Relaxed crystal structures

Rh3Te4 (R-3m), relaxed in r2SCAN+rVV10:
{"group": "R-3m", "cell": {"a": 3.964, "c": 34.815}, "sites": [["Rh", "3a", 0, 0, 0], ["Rh", "6c", 0, 0, 0.0818], ["Te", "6c", 0, 0, 0.3752], ["Te", "6c", 0, 0, 0.2124]]}

Cd3Te4 (R-3m), relaxed in r2SCAN+rVV10:
{"group": "R-3m", "cell": {"a": 4.579, "c": 40.053}, "sites": [["Cd", "3a", 0, 0, 0], ["Cd", "6c", 0, 0, 0.2296], ["Te", "6c", 0, 0, 0.2968], ["Te", "6c", 0, 0, 0.4644]]}

PdPt2Te4 (R-3m), relaxed in r2SCAN+rVV10:
{"group": "R-3m", "cell": {"a": 3.997, "c": 35.645}, "sites": [["Pd", "3a", 0, 0, 0], ["Pt", "6c", 0, 0, 0.1463], ["Te", "6c", 0, 0, 0.2945], ["Te", "6c", 0, 0, 0.4452]]}

Pt2RhTe4 (R-3m), relaxed in r2SCAN+rVV10:
{"group": "R-3m", "cell": {"a": 3.952, "c": 36.243}, "sites": [["Rh", "3a", 0, 0, 0], ["Pt", "6c", 0, 0, 0.1464], ["Te", "6c", 0, 0, 0.2961], ["Te", "6c", 0, 0, 0.4451]]}

Cr3Te4 (R-3m), relaxed in r2SCAN+rVV10:
{"group": "R-3m", "cell": {"a": 3.989, "c": 38.227}, "sites": [["Cr", "3a", 0, 0, 0], ["Cr", "6c", 0, 0, 0.0858], ["Te", "6c", 0, 0, 0.3757], ["Te", "6c", 0, 0, 0.2105]]}

CdCr2Te4 (R-3m), relaxed in r2SCAN+rVV10:
{"group": "R-3m", "cell": {"a": 4.046, "c": 38.174}, "sites": [["Cd", "3a", 0, 0, 0], ["Cr", "6c", 0, 0, 0.425], ["Te", "6c", 0, 0, 0.1283], ["Te", "6c", 0, 0, 0.2836]]}

PtRh2Te4 (R-3m), relaxed in r2SCAN+rVV10:
{"group": "R-3m", "cell": {"a": 3.984, "c": 35.396}, "sites": [["Pt", "3a", 0, 0, 0], ["Rh", "6c", 0, 0, 0.1502], ["Te", "6c", 0, 0, 0.2941], ["Te", "6c", 0, 0, 0.4488]]}

CdIn2Te4 (R-3m), relaxed in r2SCAN+rVV10:
{"group": "R-3m", "cell": {"a": 4.416, "c": 43.341}, "sites": [["Cd", "3a", 0, 0, 0], ["In", "6c", 0, 0, 0.2355], ["Te", "6c", 0, 0, 0.2981], ["Te", "6c", 0, 0, 0.128]]}
